Relaxed structures from a DFT study of these cases:
- a top Co atom (originally bonded to 5 Cl) carrying 1 NH3 on CoCl2(10-14)
- the reaction Co(NH3)* + NH3(g) → Co(NH3)2* at a top Co atom (originally bonded to 5 Cl) on CoCl2(10-14)
- a top Co atom (originally bonded to 5 Cl) carrying 2 NH3 on CoCl2(10-14)
- the etch reaction CoCl2(s) + 2 NH3(g) → CoCl2(NH3)2(g) of bulk CoCl2 (R-3m)
- the reaction Co* + 2 Cl* + 2 NH3(g) → Co vacancy + CoCl2(NH3)2(g) at a top Co atom (originally bonded to 5 Cl) on CoCl2(10-14)
- the reaction Co* + 2 Cl* → Co vacancy + CoCl2(g) at a top Co atom (originally bonded to 5 Cl) on CoCl2(10-14)
- the reaction Co(NH3)2* + 2 Cl* → Co vacancy + CoCl2(NH3)2(g) at a top Co atom (originally bonded to 5 Cl) on CoCl2(10-14)

They can include metastable forms and reference structures, such as a clean host or a free molecule. Learned potentials proposed many of the starting structures, and made any amorphous part.

A slab (Cl48Co24H6N2, net moment 72 μB), relaxed in r2SCAN+rVV10 with the first 18 atoms held:
80
Lattice="12.6963 0 0 4.9352 11.6979 0 0 0 27.5" pbc="T T F"
Cl 12.586 0.162 6.004
Cl 2.826 2.115 6
Cl 5.766 4.064 6.002
Cl 8.706 6.013 6.003
Cl 11.646 7.96 6.004
Cl 14.584 9.909 6.005
Cl 7.898 0.851 6.411
Cl 10.836 2.801 6.411
Cl 13.774 4.753 6.413
Cl 4.016 6.702 6.414
Cl 6.955 8.65 6.414
Cl 9.894 10.598 6.411
Co 10.335 0.365 6.519
Co 13.272 2.317 6.518
Co 3.514 4.268 6.518
Co 6.454 6.216 6.52
Co 9.395 8.165 6.52
Co 12.332 10.114 6.519
Co 7.8 0.995 8.805
Cl 5.416 1.402 8.85
Co 10.735 2.962 8.817
Co 13.664 4.928 8.839
Co 3.891 6.878 8.845
Co 6.844 8.81 8.826
Co 9.799 10.743 8.815
Cl 10.198 0.569 8.853
Cl 13.137 2.535 8.852
Cl 8.346 3.348 8.86
Cl 3.367 4.495 8.857
Cl 11.29 5.316 8.89
Cl 6.299 6.434 8.857
Cl 14.207 7.282 8.921
Cl 9.257 8.37 8.856
Cl 4.457 9.219 8.902
Cl 12.202 10.31 8.859
Cl 7.421 11.158 8.87
Cl 0.048 0.015 11.279
Cl 7.725 1.091 11.253
Co 5.336 1.522 11.273
Cl 2.96 1.949 11.28
Cl 10.658 3.033 11.251
Co 8.276 3.441 11.297
Cl 5.869 3.885 11.27
Cl 13.599 4.996 11.29
Co 11.211 5.392 11.343
Cl 8.8 5.799 11.271
Cl 3.822 6.977 11.301
Cl 6.801 8.908 11.264
Cl 9.75 10.854 11.261
Co 7.363 11.255 11.312
Co 14.105 7.391 11.374
Co 4.412 9.326 11.358
Cl 11.727 7.721 11.479
Cl 14.725 9.761 11.464
H 12.124 10.198 13.046
Co 12.652 0.259 13.612
Co 2.861 2.161 13.62
Co 5.779 4.124 13.605
Co 8.682 6.036 13.589
Cl 5.279 1.636 13.71
Cl 8.132 3.56 13.718
Cl 7.311 11.437 13.728
Cl 11.015 5.28 13.806
Cl 13.984 7.511 13.777
Cl 4.457 9.539 13.761
H 12.494 11.563 13.842
Co 14.631 10.02 13.925
N 12.607 10.552 13.87
Cl 9.414 8.176 13.968
Cl 10.43 0.576 14.105
Cl 6.455 6.267 14.145
Cl 13.337 2.405 14.155
Cl 3.556 4.301 14.173
Co 11.644 7.485 14.229
H 12.092 10.212 14.684
N 14.859 9.551 15.937
H 15.623 8.893 16.051
Cl 11.861 8.219 16.313
H 14.012 9.108 16.304
H 15.073 10.365 16.505

A slab (Cl48Co24H6N2, net moment 72 μB), relaxed in r2SCAN+rVV10 with the first 18 atoms held:
80
Lattice="12.6963 0 0 4.9352 11.6979 0 0 0 27.5" pbc="T T F"
Cl 12.586 0.162 6.004
Cl 2.826 2.115 6
Cl 5.766 4.064 6.002
Cl 8.706 6.013 6.003
Cl 11.646 7.96 6.004
Cl 14.584 9.909 6.005
Cl 7.898 0.851 6.411
Cl 10.836 2.801 6.411
Cl 13.774 4.753 6.413
Cl 4.016 6.702 6.414
Cl 6.955 8.65 6.414
Cl 9.894 10.598 6.411
Co 10.335 0.365 6.519
Co 13.272 2.317 6.518
Co 3.514 4.268 6.518
Co 6.454 6.216 6.52
Co 9.395 8.165 6.52
Co 12.332 10.114 6.519
Co 7.801 0.996 8.805
Co 10.735 2.962 8.817
Co 13.664 4.927 8.84
Co 3.892 6.877 8.847
Co 6.845 8.809 8.827
Co 9.8 10.743 8.815
Cl 10.198 0.569 8.853
Cl 5.417 1.403 8.85
Cl 13.136 2.535 8.851
Cl 8.347 3.348 8.86
Cl 3.367 4.494 8.857
Cl 11.29 5.316 8.891
Cl 6.3 6.433 8.857
Cl 14.208 7.281 8.921
Cl 9.258 8.369 8.856
Cl 4.458 9.218 8.9
Cl 12.202 10.31 8.859
Cl 7.422 11.157 8.871
Cl 0.05 0.016 11.281
Cl 7.726 1.092 11.253
Co 5.337 1.523 11.274
Cl 2.961 1.949 11.281
Cl 10.658 3.032 11.252
Co 8.276 3.442 11.296
Cl 5.87 3.886 11.272
Cl 13.598 4.994 11.289
Co 11.213 5.39 11.344
Cl 8.801 5.799 11.273
Cl 3.822 6.978 11.301
Cl 6.801 8.908 11.263
Cl 9.751 10.854 11.261
Co 7.363 11.254 11.312
Co 14.106 7.393 11.373
Co 4.411 9.328 11.355
Cl 11.729 7.719 11.482
Cl 14.726 9.762 11.463
H 12.128 10.193 13.044
Co 12.66 0.26 13.615
Co 2.869 2.164 13.622
Co 5.786 4.128 13.607
Co 8.688 6.038 13.591
Cl 5.282 1.635 13.711
Cl 8.136 3.563 13.72
Cl 7.315 11.436 13.728
Cl 11.017 5.281 13.81
Cl 13.99 7.505 13.777
Cl 4.458 9.54 13.757
H 12.506 11.564 13.826
Co 14.638 10.018 13.926
N 12.614 10.552 13.865
Cl 9.419 8.181 13.966
Cl 10.439 0.577 14.113
Cl 13.346 2.407 14.157
Cl 3.564 4.304 14.175
Cl 6.464 6.271 14.151
Co 11.654 7.485 14.228
H 12.096 10.224 14.681
N 14.872 9.541 15.934
H 15.616 8.859 16.036
Cl 11.871 8.216 16.312
H 14.017 9.12 16.308
H 15.117 10.345 16.503

A slab (Cl48Co24H6N2, net moment 72 μB), relaxed in r2SCAN+rVV10 with the first 18 atoms held:
80
Lattice="12.6963 0 0 4.9352 11.6979 0 0 0 27.5" pbc="T T F"
Cl 12.586 0.162 6.004
Cl 2.826 2.115 6
Cl 5.766 4.064 6.002
Cl 8.706 6.013 6.003
Cl 11.646 7.96 6.004
Cl 14.584 9.909 6.005
Cl 7.898 0.851 6.411
Cl 10.836 2.801 6.411
Cl 13.774 4.753 6.413
Cl 4.016 6.702 6.414
Cl 6.955 8.65 6.414
Cl 9.894 10.598 6.411
Co 10.335 0.365 6.519
Co 13.272 2.317 6.518
Co 3.514 4.268 6.518
Co 6.454 6.216 6.52
Co 9.395 8.165 6.52
Co 12.332 10.114 6.519
Co 7.8 0.998 8.802
Co 10.736 2.963 8.818
Co 13.666 4.927 8.84
Co 3.892 6.877 8.841
Co 6.844 8.81 8.825
Co 9.798 10.744 8.816
Cl 10.198 0.571 8.853
Cl 5.416 1.403 8.851
Cl 13.136 2.535 8.853
Cl 8.349 3.352 8.859
Cl 3.368 4.491 8.856
Cl 11.292 5.32 8.898
Cl 6.302 6.432 8.856
Cl 14.207 7.279 8.919
Cl 9.258 8.37 8.857
Cl 4.457 9.219 8.894
Cl 12.2 10.311 8.859
Cl 7.419 11.159 8.874
Cl 7.727 1.097 11.247
Cl 0.038 0.007 11.295
Co 5.334 1.521 11.276
Cl 2.956 1.941 11.288
Cl 10.662 3.031 11.254
Co 8.281 3.443 11.297
Cl 5.872 3.883 11.277
Cl 13.607 4.998 11.291
Cl 8.807 5.798 11.278
Cl 3.832 6.969 11.291
Cl 6.794 8.907 11.262
Co 4.397 9.324 11.345
Cl 9.748 10.853 11.263
Co 7.357 11.25 11.317
Co 11.219 5.387 11.354
Co 14.123 7.393 11.372
Cl 14.714 9.758 11.442
Cl 11.743 7.722 11.517
H 12.199 10.278 12.992
Co 12.651 0.25 13.629
Co 2.865 2.153 13.628
Co 5.785 4.113 13.614
Co 8.69 6.029 13.598
Cl 5.279 1.626 13.713
Cl 8.143 3.555 13.723
Cl 7.298 11.423 13.741
Cl 11.034 5.294 13.81
Cl 14.045 7.498 13.791
Cl 4.433 9.502 13.756
N 12.692 10.597 13.825
H 12.673 11.613 13.79
Cl 9.405 8.175 13.962
Co 14.667 9.917 13.959
Cl 10.455 0.556 14.175
Cl 13.342 2.403 14.156
Cl 3.563 4.293 14.18
Cl 6.463 6.255 14.158
Co 11.658 7.517 14.197
H 12.134 10.31 14.63
N 14.818 9.671 16.015
H 15.6 9.068 16.248
Cl 11.862 8.256 16.28
H 13.968 9.217 16.361
H 14.944 10.548 16.511

A slab (Cl48Co24H6N2, net moment 72 μB), relaxed in r2SCAN+rVV10 with the first 18 atoms held:
80
Lattice="12.6963 0 0 4.9352 11.6979 0 0 0 27.5" pbc="T T F"
Cl 12.586 0.162 6.004
Cl 2.826 2.115 6
Cl 5.766 4.064 6.002
Cl 8.706 6.013 6.003
Cl 11.646 7.96 6.004
Cl 14.584 9.909 6.005
Cl 7.898 0.851 6.411
Cl 10.836 2.801 6.411
Cl 13.774 4.753 6.413
Cl 4.016 6.702 6.414
Cl 6.955 8.65 6.414
Cl 9.894 10.598 6.411
Co 10.335 0.365 6.519
Co 13.272 2.317 6.518
Co 3.514 4.268 6.518
Co 6.454 6.216 6.52
Co 9.395 8.165 6.52
Co 12.332 10.114 6.519
Co 7.799 0.998 8.804
Co 10.735 2.963 8.816
Co 13.665 4.928 8.84
Co 3.892 6.877 8.846
Co 6.843 8.811 8.825
Co 9.801 10.742 8.815
Cl 10.197 0.568 8.853
Cl 5.416 1.402 8.851
Cl 13.138 2.535 8.852
Cl 8.345 3.349 8.858
Cl 3.368 4.495 8.858
Cl 11.291 5.317 8.89
Cl 6.299 6.433 8.858
Cl 14.209 7.282 8.921
Cl 9.258 8.369 8.856
Cl 4.456 9.219 8.902
Cl 12.204 10.312 8.859
Cl 7.423 11.158 8.871
Cl 10.657 3.031 11.248
Cl 0.049 0.015 11.284
Cl 7.727 1.094 11.253
Co 5.338 1.521 11.276
Cl 2.961 1.948 11.286
Co 8.276 3.444 11.296
Cl 5.869 3.884 11.275
Cl 13.602 4.997 11.29
Co 11.213 5.391 11.342
Cl 8.801 5.798 11.277
Cl 3.824 6.98 11.303
Cl 6.798 8.908 11.263
Cl 9.752 10.854 11.262
Co 7.364 11.253 11.312
Co 14.108 7.391 11.375
Co 4.409 9.329 11.356
Cl 11.73 7.721 11.478
Cl 14.721 9.763 11.458
H 12.126 10.197 13.037
Co 12.647 0.248 13.617
Co 2.862 2.151 13.627
Co 5.777 4.121 13.61
Co 8.683 6.024 13.597
Cl 5.282 1.631 13.714
Cl 8.133 3.56 13.726
Cl 7.314 11.427 13.727
Cl 11.026 5.272 13.804
Cl 13.99 7.513 13.781
Cl 4.448 9.531 13.767
H 12.498 11.56 13.835
Co 14.629 10.016 13.924
N 12.605 10.549 13.865
Cl 9.421 8.164 13.979
Cl 10.422 0.579 14.087
Cl 6.454 6.265 14.148
Cl 13.34 2.387 14.176
Cl 3.554 4.292 14.178
Co 11.652 7.472 14.237
H 12.082 10.213 14.675
N 14.831 9.579 15.946
H 15.62 8.956 16.09
Cl 11.87 8.187 16.326
H 13.994 9.107 16.298
H 14.995 10.409 16.508
